Relaxed structures from a DFT study of an O vacancy near the interface of amorphous SiO2 on amorphous InGaZnO4 (model 2)

They can include metastable forms and reference structures, such as a clean host or a free molecule. Learned potentials proposed many of the starting structures, and made any amorphous part.

A reaction's end (Ga20H2In20O149Si35Zn20, charge +2), relaxed in HSE06:
246
Lattice="11 0 0 0 11 0 0 0 26.7144" pbc="T T T"
O 6.69 1.037 0.147
In 0.161 9.138 0.057
O 3.915 9.159 0.053
Zn 8.834 1.007 0.243
O 7.077 3.553 0.483
O 6.735 6.646 0.532
Zn 5.445 10.566 0.543
Zn 10.506 3.45 0.563
H 9.381 7.436 0.699
O 6.79 9.196 0.861
O 9.729 10.466 1.009
Zn 2.87 7.806 1.203
Ga 2.406 10.851 1.3
O 9.953 7.782 1.394
H 8.845 5.168 1.536
O 9.309 2.358 1.686
Zn 2.078 2.883 1.704
O 4.074 6.439 1.739
O 4.141 0.117 1.841
O 1.583 9.295 1.826
O 0.583 4.329 2.037
O 1.459 1.132 2.231
Zn 10.932 6.334 2.316
In 8.416 9.394 2.285
In 5.899 6.763 2.47
Zn 10.427 0.918 2.555
In 7.776 3.414 2.609
O 1.631 6.963 2.95
O 3.312 3.514 2.959
In 3.02 5.49 3.307
O 7.608 7.708 3.279
O 8.876 0.004 3.512
O 6.486 2.118 3.526
O 6.754 5.098 3.468
Ga 4.583 10.394 3.493
Ga 1.728 8.67 3.688
O 3.602 8.879 3.849
O 6.376 10.257 3.787
Zn 4.635 2.486 3.942
In 0.047 3.79 3.989
Ga 8.391 6.091 4.239
O 10.189 6.525 4.239
O 0.082 1.804 4.346
O 9.023 4.138 4.316
Zn 1.832 0.955 4.393
O 3.823 0.706 4.548
Ga 7.294 0.784 4.527
O 4.574 6.403 4.457
O 0.918 10.067 4.612
O 1.548 4.785 5.149
Zn 6.972 8.743 5.066
Zn 9.967 0.052 5.212
Ga 5.785 5.142 5.209
O 4.489 3.775 5.494
Ga 3.841 7.83 5.543
O 7.145 6.647 5.583
O 1.872 7.839 5.601
O 8.62 1.457 5.717
O 8.524 9.594 5.877
In 0.262 6.432 6.128
O 5.207 9.067 6.065
Ga 2.761 3.734 6.166
O 6.199 1.013 6.308
O 2.33 1.934 6.286
O 6.955 4.308 6.439
In 9.029 3.368 6.474
Ga 1.099 9.529 6.463
In 4.354 0.11 6.554
O 0.021 0.023 6.914
O 9.501 5.447 6.926
O 4.23 6.777 7.085
O 2.729 9.924 7.242
Zn 6.177 2.752 7.329
Ga 7.737 5.92 7.259
Zn 7.922 0.567 7.388
Ga 0.854 1.556 7.384
O 10.908 3.133 7.419
O 10.807 8.352 7.385
Ga 8.964 8.901 7.495
Zn 5.743 7.986 7.653
O 2.771 4.234 7.955
O 7.698 7.651 8.014
O 1.138 6.19 8.124
O 8.059 2.424 8.191
Ga 3.071 6.192 8.372
O 4.387 0.687 8.615
Zn 0.768 4.336 8.671
O 8.388 10.209 8.67
Zn 3.359 2.536 8.873
O 5.386 3.134 9.027
O 7.227 5.331 9.006
O 1.629 1.536 9.056
Ga 0.573 7.807 9.186
In 3.429 9.805 9.214
O 5.264 8.828 9.251
O 2.519 7.786 9.529
O 4.232 5.868 9.815
Ga 8.564 2.65 9.929
Ga 5.684 4.718 9.907
Ga 8.664 5.955 10.004
O 10.076 7.118 9.983
Zn 9.723 10.521 10.034
O 0.402 9.516 10.084
O 9.934 1.456 10.16
In 5.234 1.367 10.475
Ga 0.646 1.966 10.525
In 6.816 8.859 10.545
O 9.225 4.275 10.562
O 1.001 3.833 10.709
O 3.656 2.672 10.85
O 7.271 2.038 11.131
O 3.361 10.643 11.086
Ga 3.717 7.114 11.171
O 7.813 7.056 11.232
O 5.944 10.634 11.412
O 8.575 9.694 11.515
Ga 2.68 3.933 11.645
O 5.973 4.738 11.722
In 1.475 10.109 11.763
Zn 10.495 4.574 12.039
O 5.304 7.883 11.97
O 0.864 1.121 12.116
O 2.997 5.682 12.219
In 9.581 7.954 12.231
O 2.692 8.286 12.264
In 7.488 0.341 12.55
O 10.795 6.348 12.614
Zn 6.929 3.362 12.672
In 4.295 9.697 12.797
In 6.675 6.35 12.872
Zn 1.443 7.053 13.144
O 0.253 9.053 13.291
O 2.455 3.454 13.399
O 6.164 1.856 13.55
O 8.034 4.667 13.65
O 10.309 3.419 13.681
O 2.365 10.492 13.81
O 8.897 0.567 13.905
In 0.925 2.058 13.941
O 8.179 7.512 13.86
O 5.544 10.5 14.201
In 3.396 5.048 14.277
O 5.218 6.168 14.429
Si 1.073 9.835 14.496
Si 9.14 4.023 14.671
Si 5.567 1.002 14.8
O 0.11 0.044 15.021
O 2.1 6.494 15.012
O 4.113 1.573 15.225
Si 9.475 10.875 15.206
Si 8.134 8.021 15.398
O 9.025 9.352 15.409
O 8.334 2.914 15.518
O 3.965 8.205 15.578
Si 5.247 7.222 15.701
O 6.545 8.144 15.731
O 1.38 8.882 15.746
O 1.622 2.473 15.758
O 9.836 4.967 15.804
Si 2.463 7.729 16.016
O 6.539 1.103 16.095
Si 3.141 2.424 16.172
O 3.82 4.008 16.174
O 9.111 0.643 16.563
Si 7.945 1.749 16.56
O 8.686 7.092 16.572
O 5.056 6.241 16.969
Si 9.377 5.763 17.146
Si 4.684 4.736 17.411
O 6 3.885 17.649
O 2.488 7.41 17.575
O 3.192 1.937 17.689
O 8.34 4.922 18.047
O 7.924 2.294 18.07
O 10.559 6.199 18.154
O 0.774 0.793 18.419
Si 7.369 3.732 18.509
O 3.793 4.748 18.726
Si 2.056 1.754 18.815
Si 2.571 7.883 19.12
O 1.465 3.177 19.286
O 2.958 9.436 19.295
O 9.887 9.778 19.261
Si 10.883 0.045 19.56
Si 10.874 6.535 19.714
O 1.163 7.493 19.777
O 3.688 7.057 19.915
O 2.928 1.029 19.975
O 7.129 3.73 20.088
Si 3.838 5.485 20.174
O 9.973 1.13 20.367
Si 2.584 10.524 20.443
O 0.13 5.123 20.486
O 9.737 7.428 20.455
Si 9.347 8.989 20.612
O 0.992 10.466 20.602
Si 1.296 4.007 20.661
O 5.246 5.358 20.887
O 2.658 4.806 21.03
O 7.766 9.041 21
Si 6.479 4.466 21.364
Si 9.46 0.589 21.81
O 1.061 2.889 21.809
O 9.882 9.977 21.85
O 3.26 10.251 21.855
O 7.85 0.528 21.975
O 7.565 5.461 21.99
O 5.758 9.894 22.332
Si 7.344 9.994 22.267
O 5.885 3.368 22.379
O 10.101 1.536 22.944
Si 4.427 10.574 22.892
O 4.689 1.143 23.123
Si 0.519 2.276 23.183
O 9.735 4.967 23.331
Si 8.364 5.841 23.325
O 8.94 7.359 23.345
Si 5.194 2.592 23.579
O 7.938 9.657 23.76
O 1.387 1.208 24.073
O 3.861 3.327 24.209
O 0.549 3.48 24.255
O 4.01 9.903 24.296
O 0.984 6.028 24.383
Si 8.995 8.595 24.383
Si 10.835 4.893 24.48
O 7.464 5.503 24.601
O 6.288 2.528 24.782
O 3.308 7.352 24.811
O 10.408 9.134 24.876
O 5.768 8.217 25.257
Si 4.193 8.635 25.257
Si 2.14 6.418 25.442
Si 1.115 1.314 25.674
Si 3.38 3.508 25.731
O 8.341 8.009 25.806
O 10.159 4.869 25.975
O 2.824 5.005 25.988
O 10.648 1.758 26.178
O 2.171 2.495 26.31
Si 6.144 2.503 26.39
Si 6.849 8.034 26.421
O 1.57 10.899 26.35
In 8.089 5.224 26.471
O 1.46 7.277 26.636
O 4.593 2.965 26.693

A reaction's end (Ga20H2In20O149Si35Zn20, charge +2), relaxed in HSE06:
246
Lattice="11 0 0 0 11 0 0 0 26.7144" pbc="T T T"
O 4.709 3.19 0.007
In 0.002 9.071 0.095
O 3.579 9.136 0.133
Zn 8.992 1.193 0.254
O 6.896 1.379 0.285
O 7.214 3.885 0.49
Zn 10.665 3.589 0.565
O 6.751 6.751 0.604
O 6.879 9.367 0.819
Zn 5.808 10.944 0.847
O 9.756 10.605 1.007
Ga 2.536 10.597 1.141
Zn 2.72 7.643 1.229
O 9.789 7.932 1.45
H 9.08 6.121 1.579
Zn 2.248 2.655 1.724
H 9.076 5.366 1.715
O 4.004 6.325 1.72
O 4.233 0.065 1.827
O 9.423 2.541 1.751
O 1.534 9.21 1.877
O 0.889 4.144 1.998
O 1.625 0.916 2.197
In 8.485 9.357 2.291
Zn 10.551 0.835 2.467
In 5.805 6.68 2.52
In 7.79 3.368 2.684
Zn 10.798 7.017 2.685
O 3.423 3.385 3.009
O 1.617 6.927 3.063
In 2.918 5.335 3.24
O 7.511 7.67 3.321
O 6.523 2.036 3.525
O 6.752 5.045 3.491
Ga 4.617 10.343 3.495
O 8.921 10.971 3.525
Ga 1.821 8.687 3.722
In 0.079 3.702 3.846
O 3.681 8.802 3.822
O 6.413 10.232 3.76
Zn 4.701 2.412 4.051
O 0.133 1.727 4.244
O 9.111 4.255 4.239
Zn 1.9 0.895 4.327
Ga 8.331 6.123 4.308
O 4.511 6.283 4.438
Ga 7.358 0.717 4.543
O 10.058 6.792 4.461
O 3.874 0.629 4.581
O 0.979 10.043 4.657
O 1.517 4.727 5.12
Zn 6.967 8.736 5.064
Zn 10.046 0.102 5.18
Ga 5.754 5.088 5.251
Ga 3.861 7.731 5.54
O 4.516 3.693 5.596
O 7.06 6.608 5.643
O 1.919 7.816 5.65
O 8.674 1.49 5.69
O 8.455 9.656 5.935
O 5.201 9.005 6.061
Ga 2.738 3.689 6.158
In 0.276 6.41 6.171
O 6.246 0.958 6.299
O 2.316 1.895 6.254
O 7.002 4.248 6.421
In 9.071 3.357 6.503
Ga 1.119 9.509 6.496
In 4.402 0.039 6.576
O 0.014 0.001 6.923
O 9.505 5.41 6.961
O 4.272 6.698 7.091
Zn 6.201 2.705 7.326
Ga 7.735 5.874 7.282
O 2.733 9.927 7.285
Zn 7.976 0.521 7.366
Ga 0.88 1.519 7.393
O 10.935 3.099 7.445
O 10.816 8.337 7.407
Ga 8.972 8.886 7.504
Zn 5.77 7.936 7.65
O 2.763 4.201 7.949
O 7.732 7.613 8.027
O 1.151 6.168 8.144
O 8.081 2.378 8.194
Ga 3.086 6.152 8.376
O 4.418 0.666 8.619
Zn 0.783 4.309 8.693
O 8.394 10.174 8.705
Zn 3.38 2.516 8.869
O 5.404 3.109 9.022
O 7.223 5.303 9.019
O 1.656 1.507 9.065
Ga 0.584 7.788 9.208
O 5.286 8.811 9.229
In 3.45 9.785 9.235
O 2.537 7.759 9.543
O 4.223 5.826 9.832
Ga 8.577 2.623 9.932
Ga 5.681 4.687 9.919
Ga 8.668 5.939 10.009
O 10.094 7.087 10.009
O 0.415 9.497 10.094
Zn 9.734 10.501 10.054
O 9.951 1.435 10.168
In 5.253 1.356 10.479
Ga 0.663 1.946 10.526
In 6.838 8.853 10.525
O 9.235 4.256 10.558
O 1.014 3.813 10.719
O 3.676 2.666 10.851
O 7.284 2.023 11.141
O 3.365 10.627 11.1
O 7.81 7.04 11.232
Ga 3.702 7.093 11.177
O 5.95 10.612 11.407
O 8.582 9.677 11.533
Ga 2.694 3.914 11.658
O 5.971 4.718 11.731
In 1.477 10.094 11.775
Zn 10.503 4.563 12.036
O 5.294 7.866 11.958
O 0.871 1.106 12.12
O 2.988 5.668 12.234
In 9.573 7.931 12.246
O 2.685 8.27 12.28
In 7.481 0.322 12.556
O 10.787 6.329 12.647
Zn 6.935 3.347 12.684
In 4.293 9.673 12.801
In 6.655 6.341 12.87
Zn 1.427 7.056 13.173
O 0.245 9.038 13.3
O 2.459 3.44 13.412
O 6.141 1.844 13.54
O 10.309 3.411 13.677
O 8.03 4.657 13.659
O 2.353 10.484 13.82
O 8.871 0.548 13.924
In 0.919 2.045 13.942
O 8.149 7.504 13.863
O 5.518 10.495 14.205
In 3.369 5.052 14.294
O 5.198 6.171 14.439
Si 1.059 9.832 14.503
Si 9.143 4.013 14.671
Si 5.547 0.999 14.797
O 0.091 0.038 15.02
O 2.085 6.499 15.052
O 4.104 1.584 15.247
Si 9.461 10.852 15.217
Si 8.107 8.008 15.403
O 9.021 9.325 15.419
O 8.352 2.892 15.514
O 3.941 8.225 15.574
Si 5.217 7.234 15.704
O 6.52 8.148 15.739
O 1.596 2.456 15.765
O 9.836 4.959 15.806
O 1.353 8.887 15.761
Si 2.448 7.749 16.041
O 6.533 1.088 16.081
Si 3.114 2.424 16.185
O 3.761 4.02 16.197
Si 7.938 1.729 16.549
O 9.096 0.614 16.576
O 8.639 7.06 16.57
O 4.982 6.268 16.978
Si 9.374 5.756 17.145
Si 4.678 4.742 17.399
O 6.035 3.923 17.481
O 2.478 7.487 17.612
O 3.157 1.943 17.705
O 7.895 2.282 18.054
O 8.371 4.899 18.071
O 10.553 6.238 18.138
O 0.736 0.807 18.44
Si 7.334 3.731 18.438
Si 2.015 1.774 18.828
O 3.891 4.694 18.78
Si 2.558 7.91 19.171
O 1.41 3.197 19.285
O 9.847 9.812 19.27
O 2.962 9.448 19.431
Si 10.845 0.071 19.586
Si 10.84 6.568 19.706
O 1.14 7.509 19.806
O 3.674 7.036 19.912
O 2.88 1.067 20.002
O 6.935 3.722 19.979
Si 3.814 5.472 20.206
O 9.93 1.154 20.394
O 9.689 7.461 20.428
O 0.063 5.149 20.477
Si 2.543 10.578 20.523
Si 9.286 9.016 20.606
O 0.948 10.497 20.638
Si 1.223 4.029 20.658
O 2.587 4.821 21.014
O 5.156 5.354 21.041
O 7.698 9.075 20.973
Si 6.452 4.468 21.313
O 7.63 5.477 21.74
Si 9.403 0.603 21.829
O 0.969 2.932 21.823
O 9.815 9.989 21.86
O 7.787 0.549 21.97
O 3.186 10.419 21.971
Si 7.254 10.02 22.239
O 5.665 9.912 22.323
O 6.019 3.354 22.39
O 10.045 1.535 22.977
Si 4.4 10.643 22.983
Si 8.305 5.903 23.125
Si 0.451 2.309 23.204
O 8.906 7.408 23.221
O 4.814 1.174 23.272
O 9.639 4.996 23.306
Si 5.313 2.654 23.628
O 7.829 9.664 23.733
O 1.372 1.272 24.066
O 3.977 3.405 24.22
O 0.439 3.519 24.274
O 7.26 5.582 24.299
Si 8.899 8.599 24.32
O 0.88 6.056 24.358
O 3.957 9.982 24.384
Si 10.727 4.933 24.465
O 6.416 2.685 24.835
O 3.177 7.423 24.807
O 10.276 9.136 24.892
Si 2.041 6.437 25.418
O 5.583 8.284 25.442
Si 4.016 8.706 25.355
Si 1.184 1.323 25.684
Si 3.444 3.572 25.728
O 8.173 7.916 25.663
O 2.76 5.023 25.92
O 9.995 4.932 25.955
In 7.977 5.511 26.142
O 10.766 1.883 26.237
O 2.341 2.436 26.274
O 1.513 10.868 26.308
Si 6.277 2.789 26.438
Si 6.787 8.143 26.47
O 1.321 7.217 26.638
